Relaxed structures from a DFT study of In on Si's site at the C core of the basal 30° Shockley partial in SiC (P63mc)

They can include metastable forms and reference structures, such as a clean host or a free molecule. Learned potentials proposed many of the starting structures, and made any amorphous part.

The defect in the dipole's cell (C448InSi447, charge +1), relaxed in r2SCAN:
896
Lattice="19.1785 -20.1684 -0.681 18.2296 20.1684 0.7312 0 0 12.3107" pbc="T T T"
Si 20.819 -2.202 0.132
C 15.4 -0.341 0.082
Si 11.853 0.23 0.08
C 17.267 -17.957 0.188
Si 20.831 -17.33 0.195
C 20.883 -15.441 0.248
C 20.9 -5.355 0.242
Si 19.108 -4.732 0.228
C 19.058 -2.837 0.156
C 24.434 -2.8 0.187
Si 15.498 -2.232 0.195
Si 26.207 -2.142 0.202
C 15.55 -15.436 0.282
Si 19.112 -14.808 0.259
C 19.139 -12.914 0.29
C 24.499 -12.923 0.313
Si 15.586 -12.29 0.324
Si 20.924 -12.289 0.291
C 15.594 -10.409 0.326
C 20.932 -10.398 0.302
Si 17.372 -9.776 0.302
Si 22.713 -9.762 0.323
C 17.367 -7.886 0.285
C 22.707 -7.86 0.317
Si 15.588 -7.271 0.3
Si 20.92 -7.246 0.284
C 15.573 -5.391 0.274
Si 13.793 -4.782 0.326
Si 24.474 -4.698 0.278
C 13.762 -2.905 0.303
C 13.805 -12.906 0.364
C 10.256 -10.394 0.431
C 26.287 -10.4 0.382
Si 12.037 -9.78 0.378
Si 28.07 -9.766 0.447
C 12.034 -7.901 0.361
Si 10.253 -7.295 0.428
Si 26.285 -7.212 0.391
C 10.248 -5.427 0.44
C 26.281 -5.298 0.358
Si 10.25 -2.356 0.399
C 28.067 -7.852 0.473
Si 8.476 -4.794 0.512
Si 29.896 -4.699 0.538
C 31.673 -5.347 0.592
C 8.48 -2.917 0.56
C 29.939 -2.798 0.595
Si 8.637 0.246 0.649
C 3.217 -2.844 0.672
Si 4.994 -2.22 0.663
Si 31.754 -2.192 0.683
C 5.059 -0.325 0.766
C 31.877 -0.296 0.828
Si 3.315 0.315 0.785
Si 35.419 0.322 0.833
Si 30.145 0.348 0.899
C 3.419 2.205 0.875
Si 7.043 2.793 0.942
C 8.838 2.116 0.994
C 30.201 2.243 1.019
Si 33.741 2.846 0.956
C 7.086 4.689 0.995
Si 5.299 5.342 0.964
Si 7.11 7.863 1.038
Si 28.482 2.975 1.14
Si 10.695 5.298 1.115
Si 32.018 5.376 1.067
C 10.688 7.215 1.119
C 12.493 4.68 1.244
C 28.488 4.826 1.163
Si 26.708 5.424 1.242
C 26.707 7.297 1.234
Si 12.471 7.857 1.2
Si 28.486 7.904 1.175
C 12.463 9.758 1.211
Si 24.925 10.399 1.233
C 24.928 12.278 1.231
Si 12.473 12.924 1.244
C 25 2.253 1.32
Si 12.517 2.777 1.332
C 23.181 4.753 1.323
Si 16.074 5.347 1.316
Si 21.401 5.374 1.341
C 16.052 7.245 1.276
C 21.383 7.265 1.308
Si 17.826 7.876 1.3
Si 23.151 7.898 1.286
C 17.817 9.766 1.29
C 23.148 9.776 1.269
Si 14.248 10.391 1.258
Si 19.596 10.4 1.293
C 14.253 12.293 1.279
C 19.603 12.293 1.302
Si 17.828 12.916 1.308
Si 23.158 12.908 1.276
C 17.853 14.806 1.34
C 23.174 14.791 1.309
Si 16.082 15.439 1.336
Si 21.409 15.431 1.342
Si 25.073 0.356 1.447
C 14.335 2.181 1.408
C 19.707 2.215 1.425
Si 17.913 2.835 1.418
Si 23.221 2.868 1.374
C 17.864 4.724 1.351
C 16.13 17.335 1.396
Si 17.922 17.964 1.417
C 23.349 -0.297 1.532
Si 19.812 0.32 1.533
C 17.999 19.86 1.495
C 18.068 -0.325 1.568
Si 14.45 0.288 1.591
C 19.927 -17.959 1.72
Si 18.166 -17.328 1.737
C 16.407 -2.855 1.731
C 21.735 -2.824 1.694
Si 18.158 -2.214 1.683
Si 23.502 -2.184 1.69
C 12.661 -0.368 1.704
C 18.213 -15.44 1.792
Si 16.446 -14.806 1.822
Si 21.79 -14.814 1.797
C 21.817 -12.915 1.827
Si 18.252 -12.291 1.834
Si 23.605 -12.292 1.849
C 18.261 -10.405 1.84
Si 20.04 -9.769 1.838
C 14.698 -7.89 1.849
C 20.034 -7.874 1.825
Si 18.251 -7.257 1.817
C 18.232 -5.37 1.78
C 23.584 -5.334 1.819
Si 16.448 -4.748 1.793
Si 21.784 -4.72 1.774
C 27.208 -2.719 1.817
Si 12.837 -2.252 1.82
C 16.47 -12.915 1.854
Si 12.924 -12.277 1.915
C 12.928 -10.403 1.909
C 23.609 -10.395 1.868
Si 14.704 -9.777 1.868
Si 25.393 -9.759 1.912
C 25.388 -7.846 1.918
Si 12.915 -7.28 1.889
Si 23.598 -7.231 1.86
C 12.898 -5.4 1.877
Si 27.192 -4.657 1.902
Si 9.363 -9.778 1.981
C 9.361 -7.905 1.972
Si 7.589 -7.28 2.032
Si 28.966 -7.224 2.029
C 28.976 -5.315 2.046
Si 11.12 -4.778 1.964
C 11.078 -2.86 1.988
C 7.597 -5.405 2.06
Si 5.837 -4.751 2.116
Si 7.659 -2.262 2.141
Si 29.052 -2.162 2.135
Si 32.583 -4.723 2.155
C 5.872 -2.857 2.177
C 32.632 -2.824 2.22
Si 2.346 -2.208 2.222
C 7.802 -0.369 2.231
Si 34.434 -2.201 2.263
C 2.413 -0.313 2.301
Si 0.663 0.32 2.318
Si 6.012 0.29 2.296
C 29.276 -0.292 2.442
C 34.521 -0.306 2.361
Si 32.768 0.33 2.392
Si 27.639 0.551 2.354
C 6.118 2.178 2.448
Si 4.339 2.823 2.432
C 32.845 2.219 2.49
C 4.391 4.716 2.487
Si 9.778 2.729 2.617
Si 31.098 2.865 2.558
C 9.789 4.649 2.62
C 31.124 4.749 2.612
Si 7.999 5.312 2.557
C 8.006 7.225 2.582
Si 9.791 7.852 2.648
C 27.621 2.369 2.706
Si 29.371 5.42 2.693
C 29.375 7.293 2.706
C 9.786 9.76 2.675
Si 11.568 10.396 2.74
Si 25.852 2.924 2.826
C 25.827 4.792 2.8
Si 13.393 5.328 2.785
Si 24.051 5.4 2.846
C 13.374 7.232 2.751
C 18.721 7.255 2.846
C 24.042 7.282 2.822
Si 15.153 7.866 2.803
Si 20.491 7.885 2.845
Si 25.815 7.904 2.78
C 15.143 9.76 2.802
C 20.485 9.771 2.83
C 25.814 9.775 2.764
Si 16.925 10.395 2.827
Si 22.261 10.403 2.813
C 11.569 12.305 2.768
C 16.932 12.292 2.842
C 22.268 12.291 2.817
Si 15.153 12.916 2.828
Si 20.495 12.915 2.843
C 11.604 2.132 2.877
C 22.361 2.23 2.933
Si 15.238 2.821 2.935
C 15.19 4.712 2.855
C 20.528 4.736 2.891
Si 18.743 5.361 2.884
C 15.179 14.809 2.86
C 20.517 14.802 2.875
Si 18.749 15.436 2.889
C 18.793 17.331 2.947
C 26.064 -0.245 3.008
C 17.039 2.203 2.966
Si 20.575 2.849 2.95
C 15.417 -0.342 3.114
C 20.715 -0.312 3.093
Si 17.158 0.307 3.078
Si 22.455 0.337 3.05
C 19.062 -2.837 3.235
Si 20.822 -2.201 3.212
C 17.268 -17.957 3.266
Si 20.833 -17.332 3.271
C 20.885 -15.442 3.325
Si 19.112 -14.809 3.335
C 15.57 -5.386 3.347
C 20.901 -5.355 3.321
Si 19.11 -4.732 3.307
C 13.756 -2.882 3.336
C 24.452 -2.787 3.263
Si 15.502 -2.231 3.254
Si 26.237 -2.123 3.283
Si 11.795 0.248 3.281
C 15.551 -15.436 3.36
C 13.806 -12.906 3.442
C 19.14 -12.915 3.367
C 24.498 -12.921 3.39
Si 15.586 -12.29 3.401
Si 20.925 -12.29 3.368
C 15.594 -10.409 3.401
C 20.932 -10.399 3.379
Si 17.371 -9.776 3.379
Si 22.714 -9.763 3.4
C 12.033 -7.903 3.439
C 17.366 -7.884 3.361
C 22.708 -7.861 3.395
Si 15.586 -7.269 3.377
Si 20.92 -7.246 3.362
C 26.284 -5.297 3.433
Si 13.79 -4.771 3.389
Si 24.48 -4.692 3.354
C 10.255 -10.394 3.511
C 26.287 -10.4 3.459
Si 12.037 -9.781 3.455
Si 28.07 -9.765 3.524
C 28.067 -7.852 3.55
Si 10.253 -7.293 3.496
Si 26.286 -7.212 3.466
C 10.249 -5.424 3.509
Si 8.478 -4.793 3.598
Si 29.896 -4.704 3.619
Si 10.234 -2.322 3.621
C 31.673 -5.349 3.67
C 8.477 -2.919 3.665
C 3.219 -2.843 3.744
C 29.938 -2.804 3.683
Si 4.998 -2.22 3.733
Si 31.753 -2.19 3.766
C 5.077 -0.325 3.809
Si 3.325 0.314 3.843
C 31.866 -0.294 3.923
Si 8.591 0.264 3.861
Si 35.423 0.321 3.913
C 3.423 2.204 3.95
Si 30.124 0.356 3.978
Si 7.033 2.806 4.024
Si 33.742 2.847 4.034
Si 5.297 5.346 4.042
C 8.809 2.141 4.085
C 30.211 2.24 4.104
C 7.079 4.699 4.074
Si 32.02 5.376 4.144
Si 7.109 7.863 4.115
C 10.219 -0.507 4.161
Si 28.489 2.936 4.218
C 28.485 4.801 4.247
Si 10.699 5.302 4.189
C 10.689 7.218 4.195
C 12.503 4.693 4.314
Si 26.71 5.417 4.32
C 26.708 7.292 4.313
Si 12.472 7.858 4.273
Si 28.486 7.905 4.254
C 12.464 9.759 4.287
C 23.149 9.776 4.347
Si 14.249 10.391 4.335
Si 24.925 10.4 4.31
C 24.929 12.28 4.309
Si 12.473 12.923 4.321
C 25.003 2.265 4.396
Si 12.539 2.799 4.402
Si 23.22 2.87 4.449
C 17.864 4.725 4.429
C 23.182 4.754 4.4
Si 16.075 5.349 4.395
Si 21.401 5.375 4.418
C 16.052 7.247 4.353
C 21.383 7.265 4.386
Si 17.826 7.876 4.377
Si 23.151 7.898 4.363
C 17.818 9.766 4.368
Si 19.596 10.4 4.371
C 14.253 12.293 4.357
C 19.603 12.293 4.38
Si 17.828 12.916 4.386
Si 23.158 12.909 4.352
C 17.853 14.806 4.419
C 23.174 14.792 4.383
Si 16.083 15.438 4.415
Si 21.41 15.432 4.418
Si 25.119 0.383 4.506
C 14.361 2.19 4.478
C 19.707 2.215 4.503
Si 17.915 2.836 4.497
C 16.132 17.334 4.475
Si 17.923 17.964 4.496
C 18.062 -0.323 4.641
C 23.382 -0.289 4.603
Si 14.551 0.293 4.638
Si 19.808 0.32 4.609
C 18 19.859 4.577
C 12.862 -0.375 4.699
C 19.931 -17.96 4.798
Si 18.168 -17.33 4.815
C 16.399 -2.851 4.803
C 21.742 -2.819 4.771
Si 18.154 -2.212 4.758
Si 23.512 -2.178 4.765
C 18.214 -15.441 4.869
Si 16.447 -14.806 4.9
Si 21.787 -14.81 4.874
C 16.47 -12.914 4.932
C 21.815 -12.913 4.905
Si 18.252 -12.291 4.911
Si 23.604 -12.292 4.927
C 18.261 -10.404 4.917
C 23.609 -10.394 4.945
Si 14.709 -9.782 4.945
Si 20.04 -9.769 4.915
C 14.708 -7.901 4.926
C 20.033 -7.873 4.902
Si 18.25 -7.257 4.894
Si 23.599 -7.231 4.936
C 12.93 -5.431 4.947
C 18.23 -5.368 4.857
C 23.586 -5.332 4.894
Si 16.445 -4.745 4.869
Si 21.787 -4.718 4.851
C 27.199 -2.73 4.9
Si 12.888 -2.268 4.878
Si 12.925 -12.276 4.992
C 12.929 -10.402 4.987
Si 25.393 -9.757 4.988
C 25.389 -7.844 4.995
Si 12.931 -7.295 4.963
Si 11.16 -4.84 5.032
Si 27.189 -4.664 4.98
C 11.177 -3.009 5.043
Si 9.365 -9.772 5.059
C 9.365 -7.893 5.051
Si 7.589 -7.278 5.11
Si 28.966 -7.226 5.107
C 7.592 -5.405 5.139
C 28.974 -5.319 5.124
Si 5.831 -4.755 5.193
Si 32.585 -4.725 5.232
Si 7.607 -2.248 5.218
Si 29.025 -2.165 5.208
C 5.847 -2.868 5.255
C 32.636 -2.827 5.298
Si 2.356 -2.208 5.3
Si 34.435 -2.202 5.34
C 7.619 -0.353 5.321
C 2.436 -0.312 5.378
C 34.525 -0.307 5.439
Si 0.674 0.318 5.396
Si 5.931 0.307 5.382
C 29.17 -0.268 5.486
Si 32.777 0.332 5.464
C 6.097 2.193 5.527
Si 4.33 2.834 5.51
C 32.85 2.22 5.569
Si 31.105 2.869 5.633
C 4.384 4.723 5.564
Si 8 5.316 5.633
Si 9.801 2.746 5.679
C 9.795 4.661 5.696
C 31.126 4.751 5.69
C 8.006 7.229 5.66
Si 9.791 7.856 5.724
C 27.596 2.36 5.783
Si 29.373 5.42 5.765
C 13.375 7.244 5.826
C 29.376 7.292 5.781
C 9.786 9.762 5.752
C 25.816 9.778 5.841
Si 11.569 10.395 5.818
C 11.57 12.304 5.845
C 10.259 -0.505 5.907
C 11.644 2.156 5.926
Si 25.83 2.933 5.908
C 15.189 4.717 5.935
C 25.823 4.795 5.881
Si 13.395 5.344 5.859
Si 24.047 5.402 5.924
C 18.72 7.255 5.924
C 24.042 7.283 5.9
Si 15.154 7.87 5.88
Si 20.491 7.886 5.922
Si 25.816 7.905 5.857
C 15.144 9.763 5.88
C 20.486 9.771 5.908
Si 16.926 10.396 5.904
Si 22.261 10.404 5.89
C 16.932 12.293 5.92
C 22.268 12.292 5.895
Si 15.154 12.915 5.906
Si 20.496 12.916 5.92
C 15.179 14.808 5.937
Si 27.616 0.551 5.997
C 17.039 2.207 6.047
C 22.361 2.231 6.009
Si 15.235 2.826 6.015
Si 20.574 2.848 6.028
C 20.527 4.736 5.969
Si 18.742 5.361 5.962
C 20.519 14.803 5.953
Si 18.751 15.437 5.967
C 18.798 17.332 6.025
C 25.992 -0.276 6.097
Si 11.908 0.259 6.144
Si 22.46 0.338 6.122
C 15.439 -0.335 6.202
C 20.716 -0.311 6.167
Si 17.168 0.31 6.166
C 17.269 -17.958 6.345
C 19.06 -2.835 6.312
C 24.442 -2.796 6.344
Si 15.507 -2.226 6.336
Si 20.822 -2.2 6.288
Si 20.834 -17.332 6.35
C 15.552 -15.436 6.439
C 20.885 -15.442 6.403
Si 19.113 -14.809 6.414
C 19.14 -12.914 6.445
Si 20.925 -12.289 6.446
C 17.367 -7.885 6.44
Si 20.92 -7.245 6.439
C 15.573 -5.388 6.426
C 20.901 -5.353 6.397
Si 19.109 -4.731 6.384
Si 24.475 -4.698 6.434
C 13.768 -2.896 6.413
Si 26.22 -2.155 6.367
C 13.806 -12.906 6.52
C 24.497 -12.921 6.467
Si 15.586 -12.289 6.48
Si 26.285 -12.298 6.511
C 15.594 -10.407 6.481
C 20.933 -10.398 6.457
C 26.286 -10.395 6.535
Si 12.037 -9.777 6.534
Si 17.372 -9.776 6.457
Si 22.714 -9.762 6.477
C 12.034 -7.897 6.516
C 22.708 -7.86 6.472
Si 15.588 -7.269 6.454
Si 26.285 -7.214 6.545
C 26.282 -5.299 6.512
Si 13.795 -4.773 6.462
Si 10.26 -2.306 6.511
C 10.257 -10.394 6.587
Si 28.07 -9.765 6.602
C 28.067 -7.851 6.628
Si 10.255 -7.285 6.582
C 10.254 -5.411 6.592
C 31.673 -5.347 6.748
Si 8.484 -4.782 6.664
Si 29.895 -4.703 6.693
C 8.495 -2.902 6.709
C 29.936 -2.799 6.75
C 3.222 -2.843 6.828
Si 5.002 -2.219 6.817
Si 31.754 -2.195 6.838
Si 8.681 0.263 6.764
C 5.078 -0.325 6.918
Si 3.326 0.314 6.94
C 31.87 -0.298 6.983
Si 35.421 0.321 6.991
Si 30.147 0.359 7.047
C 3.423 2.204 7.03
C 8.841 2.136 7.14
Si 7.046 2.798 7.09
Si 33.743 2.847 7.113
C 7.082 4.696 7.149
Si 5.298 5.343 7.117
C 30.206 2.245 7.175
Si 32.02 5.376 7.223
Si 28.492 2.969 7.3
C 28.486 4.817 7.32
Si 10.691 5.318 7.268
C 10.687 7.229 7.273
Si 28.487 7.905 7.33
C 12.5 4.723 7.384
Si 26.706 5.423 7.399
C 16.05 7.248 7.432
C 26.708 7.295 7.39
Si 12.472 7.861 7.352
Si 23.151 7.898 7.441
C 12.464 9.761 7.366
C 17.817 9.766 7.446
C 23.149 9.776 7.424
Si 14.249 10.393 7.413
Si 19.595 10.4 7.448
Si 24.925 10.4 7.388
C 14.253 12.294 7.435
C 24.928 12.28 7.386
Si 12.473 12.923 7.399
Si 23.158 12.91 7.431
C 24.994 2.259 7.478
Si 12.517 2.834 7.465
Si 23.213 2.871 7.53
C 17.863 4.726 7.508
C 23.18 4.755 7.479
Si 16.072 5.35 7.474
Si 21.399 5.375 7.497
C 21.382 7.265 7.464
Si 17.825 7.877 7.456
C 19.603 12.293 7.458
Si 17.828 12.916 7.464
C 17.853 14.806 7.496
C 23.176 14.793 7.465
Si 16.082 15.438 7.492
Si 21.411 15.432 7.498
C 12.804 -0.412 7.64
Si 25.07 0.37 7.612
C 14.337 2.195 7.557
C 19.706 2.216 7.581
Si 17.913 2.837 7.576
C 16.131 17.334 7.553
Si 17.923 17.964 7.573
C 18.063 -0.323 7.725
C 23.354 -0.297 7.69
Si 14.497 0.294 7.696
Si 19.808 0.321 7.69
C 18 19.859 7.652
Si 18.154 -2.212 7.838
Si 23.503 -2.185 7.848
C 19.929 -17.959 7.875
Si 18.167 -17.328 7.892
C 18.214 -15.44 7.947
C 18.231 -5.368 7.935
Si 16.446 -4.744 7.947
Si 21.784 -4.719 7.93
C 16.401 -2.851 7.884
C 21.736 -2.822 7.85
Si 12.864 -2.244 7.934
Si 16.448 -14.805 7.977
Si 21.79 -14.813 7.952
C 16.471 -12.915 8.009
C 21.817 -12.915 7.983
Si 18.253 -12.291 7.989
Si 23.604 -12.291 8.004
C 18.261 -10.404 7.995
C 23.609 -10.393 8.023
Si 14.704 -9.775 8.023
Si 20.04 -9.769 7.993
C 14.696 -7.886 8.003
C 20.033 -7.873 7.979
Si 12.915 -7.27 8.041
Si 18.25 -7.256 7.971
Si 23.598 -7.231 8.015
C 12.899 -5.384 8.024
C 23.584 -5.333 7.974
C 27.202 -2.729 7.978
Si 12.925 -12.276 8.07
C 12.928 -10.402 8.064
Si 9.364 -9.775 8.134
Si 25.392 -9.757 8.067
C 9.363 -7.901 8.124
C 25.388 -7.845 8.074
Si 11.121 -4.754 8.113
Si 27.19 -4.666 8.06
C 11.081 -2.808 8.134
Si 7.59 -7.277 8.184
Si 28.966 -7.225 8.185
C 7.6 -5.401 8.211
C 28.976 -5.316 8.202
Si 5.841 -4.748 8.27
Si 32.582 -4.723 8.311
C 5.883 -2.852 8.332
Si 7.676 -2.255 8.291
Si 29.038 -2.176 8.284
C 32.63 -2.823 8.376
Si 2.349 -2.207 8.376
Si 34.432 -2.202 8.418
C 7.848 -0.361 8.381
Si 6.029 0.293 8.447
C 2.418 -0.312 8.454
C 34.515 -0.306 8.516
Si 0.666 0.32 8.473
Si 32.762 0.332 8.548
C 29.227 -0.286 8.564
Si 27.61 0.549 8.648
C 6.124 2.18 8.601
C 32.844 2.219 8.646
Si 4.341 2.823 8.586
C 4.391 4.717 8.642
Si 31.1 2.867 8.718
Si 7.983 5.338 8.71
C 7.996 7.243 8.737
Si 9.756 2.796 8.756
C 9.759 4.699 8.772
C 31.124 4.75 8.767
Si 29.371 5.419 8.85
Si 9.787 7.859 8.804
C 9.785 9.764 8.831
C 27.606 2.359 8.856
Si 13.391 5.34 8.942
C 13.373 7.241 8.908
C 29.375 7.292 8.86
Si 25.815 7.905 8.935
C 25.815 9.776 8.918
Si 11.569 10.396 8.896
C 11.57 12.305 8.924
C 11.559 2.359 8.984
Si 25.833 2.929 8.989
C 15.185 4.713 9.013
C 20.525 4.736 9.047
C 25.825 4.793 8.957
Si 18.741 5.361 9.04
Si 24.048 5.401 9.002
C 18.719 7.255 9.002
C 24.042 7.283 8.978
Si 15.153 7.869 8.96
Si 20.49 7.886 9
C 15.144 9.763 8.958
C 20.485 9.771 8.986
Si 16.925 10.396 8.982
Si 22.261 10.404 8.968
C 16.932 12.293 8.997
C 22.268 12.291 8.972
Si 15.153 12.916 8.984
Si 20.495 12.916 8.998
C 15.178 14.81 9.015
C 20.517 14.803 9.03
Si 18.75 15.436 9.045
C 17.032 2.204 9.123
C 22.355 2.231 9.088
Si 15.227 2.819 9.09
Si 20.571 2.849 9.107
C 18.795 17.331 9.102
C 20.703 -0.313 9.247
C 26.047 -0.254 9.174
Si 17.146 0.308 9.239
Si 22.444 0.337 9.208
C 15.398 -0.339 9.274
In 11.717 0.246 9.341
C 17.268 -17.957 9.421
Si 20.834 -17.331 9.426
C 19.055 -2.836 9.392
C 24.449 -2.789 9.421
Si 15.494 -2.228 9.411
Si 20.816 -2.201 9.368
Si 26.233 -2.139 9.449
C 15.551 -15.435 9.515
C 20.885 -15.441 9.481
Si 19.113 -14.809 9.491
C 19.14 -12.915 9.523
C 24.495 -12.918 9.546
Si 20.925 -12.289 9.523
C 20.932 -10.398 9.535
Si 17.371 -9.775 9.534
C 17.365 -7.883 9.516
C 22.707 -7.861 9.55
Si 15.586 -7.267 9.532
Si 20.919 -7.246 9.517
C 15.569 -5.383 9.502
C 20.899 -5.354 9.476
Si 13.789 -4.766 9.541
Si 19.107 -4.732 9.463
Si 24.478 -4.695 9.512
C 13.748 -2.877 9.489
C 13.806 -12.906 9.597
Si 15.586 -12.289 9.556
Si 26.284 -12.299 9.592
C 15.594 -10.408 9.555
C 26.286 -10.396 9.617
Si 12.037 -9.777 9.609
Si 22.714 -9.763 9.556
C 12.035 -7.898 9.592
Si 10.255 -7.29 9.647
Si 26.285 -7.214 9.623
C 26.283 -5.3 9.59
C 10.256 -10.392 9.664
Si 28.07 -9.765 9.681
C 28.067 -7.851 9.706
C 10.252 -5.419 9.66
C 31.671 -5.346 9.826
Si 8.477 -4.8 9.754
Si 29.893 -4.7 9.775
C 8.47 -2.925 9.824
C 29.93 -2.794 9.836
Si 10.237 -2.354 9.815
C 3.221 -2.843 9.899
Si 5.001 -2.219 9.886
Si 31.746 -2.19 9.92
C 5.08 -0.323 9.958
Si 3.326 0.314 9.994
Si 8.554 0.291 10.045
C 31.843 -0.292 10.071
Si 35.421 0.322 10.067
C 3.424 2.204 10.104
Si 30.098 0.365 10.153
C 8.81 2.157 10.236
Si 7.027 2.816 10.18
Si 33.742 2.848 10.19
C 7.074 4.706 10.229
Si 5.293 5.349 10.198
C 30.199 2.245 10.256
Si 10.691 5.313 10.345
Si 32.02 5.376 10.301
Si 28.475 2.936 10.391
C 28.482 4.801 10.398
C 10.686 7.225 10.352
Si 12.471 7.858 10.433
Si 28.486 7.907 10.408
C 12.464 9.759 10.445
C 12.5 4.714 10.481
Si 26.708 5.42 10.478
C 16.049 7.246 10.511
C 21.382 7.266 10.541
C 26.708 7.295 10.467
Si 17.825 7.876 10.534
Si 23.151 7.899 10.518
C 17.817 9.766 10.524
C 23.149 9.777 10.501
Si 14.248 10.392 10.491
Si 19.595 10.4 10.526
Si 24.925 10.4 10.464
C 14.253 12.295 10.512
C 19.603 12.293 10.535
C 24.929 12.281 10.462
Si 12.472 12.924 10.478
Si 17.828 12.916 10.542
Si 23.159 12.91 10.506
C 23.175 14.794 10.537
C 10.05 -0.613 10.579
C 14.329 2.178 10.629
C 24.993 2.262 10.551
Si 12.511 2.823 10.552
Si 23.216 2.87 10.606
C 17.861 4.724 10.586
C 23.18 4.755 10.556
Si 16.07 5.347 10.552
Si 21.399 5.375 10.574
C 17.853 14.806 10.573
Si 16.082 15.438 10.57
Si 21.411 15.433 10.573
C 16.131 17.334 10.63
C 23.36 -0.29 10.749
Si 25.095 0.374 10.678
C 19.701 2.214 10.66
Si 17.908 2.834 10.653
Si 17.923 17.964 10.65
C 17.999 19.859 10.729
C 18.044 -0.324 10.805
Si 14.515 0.278 10.807
Si 19.796 0.319 10.768
C 21.737 -2.821 10.925
Si 18.145 -2.213 10.917
Si 23.503 -2.178 10.921
C 19.931 -17.96 10.952
Si 18.167 -17.329 10.969
C 18.214 -15.44 11.025
Si 21.785 -14.809 11.031
Si 18.248 -7.256 11.049
C 18.227 -5.368 11.013
C 23.584 -5.335 11.049
Si 16.44 -4.745 11.027
Si 21.785 -4.719 11.007
C 16.388 -2.85 10.965
Si 16.447 -14.805 11.055
C 16.47 -12.914 11.087
C 21.814 -12.912 11.061
Si 12.924 -12.276 11.146
Si 18.252 -12.291 11.067
Si 23.603 -12.291 11.084
C 12.929 -10.401 11.141
C 18.26 -10.404 11.072
C 23.609 -10.394 11.102
Si 14.709 -9.782 11.101
Si 20.039 -9.769 11.071
Si 25.392 -9.757 11.146
C 14.709 -7.901 11.081
C 20.032 -7.873 11.057
Si 12.934 -7.295 11.12
Si 23.598 -7.232 11.092
C 12.935 -5.431 11.106
Si 27.189 -4.663 11.138
C 27.196 -2.732 11.056
Si 12.892 -2.318 11.073
C 12.879 -0.479 11.05
Si 9.365 -9.773 11.213
C 9.365 -7.894 11.202
C 25.388 -7.845 11.152
Si 11.159 -4.86 11.195
C 11.175 -3.038 11.226
Si 7.588 -7.282 11.265
Si 28.966 -7.225 11.263
C 7.589 -5.41 11.293
C 28.974 -5.317 11.28
Si 5.828 -4.756 11.349
Si 32.584 -4.723 11.387
C 5.841 -2.869 11.412
Si 7.597 -2.25 11.379
Si 29.02 -2.151 11.371
C 32.633 -2.825 11.45
Si 2.354 -2.208 11.454
Si 34.433 -2.201 11.493
C 2.434 -0.312 11.529
C 7.584 -0.349 11.499
Si 0.672 0.318 11.549
Si 5.904 0.313 11.543
C 34.52 -0.306 11.589
Si 32.769 0.333 11.618
C 29.154 -0.259 11.654
C 6.093 2.197 11.683
C 32.845 2.221 11.722
Si 4.326 2.838 11.667
C 4.382 4.725 11.721
Si 9.792 2.741 11.841
Si 31.098 2.868 11.793
C 31.124 4.751 11.844
Si 7.998 5.315 11.789
C 8.005 7.228 11.815
C 27.588 2.373 11.932
C 9.793 4.655 11.853
Si 29.371 5.422 11.919
C 29.376 7.294 11.934
Si 9.79 7.855 11.883
C 9.786 9.761 11.909
C 25.82 4.799 12.035
Si 13.391 5.335 12.027
C 13.374 7.237 11.99
Si 15.153 7.868 12.038
Si 25.815 7.906 12.012
C 15.143 9.762 12.036
C 25.815 9.778 11.995
Si 11.569 10.395 11.974
Si 22.261 10.404 12.045
C 11.569 12.304 12.001
C 22.269 12.292 12.049
C 11.624 2.131 12.086
Si 25.833 2.934 12.06
C 15.184 4.708 12.092
C 20.527 4.736 12.123
Si 18.742 5.36 12.117
Si 24.047 5.404 12.079
C 18.72 7.255 12.079
C 24.04 7.285 12.055
Si 20.491 7.886 12.078
C 20.486 9.771 12.063
Si 16.925 10.395 12.06
C 16.932 12.292 12.075
Si 15.153 12.916 12.061
Si 20.496 12.916 12.075
C 15.178 14.809 12.093
C 20.518 14.803 12.107
Si 18.751 15.437 12.122
C 10.199 -0.554 12.154
C 25.949 -0.285 12.214
C 17.028 2.202 12.203
C 22.359 2.23 12.165
Si 15.221 2.814 12.168
Si 20.574 2.848 12.183
C 18.797 17.332 12.179
C 20.711 -0.313 12.32
Si 17.147 0.308 12.334
Si 22.454 0.336 12.275
Si 27.587 0.556 12.291
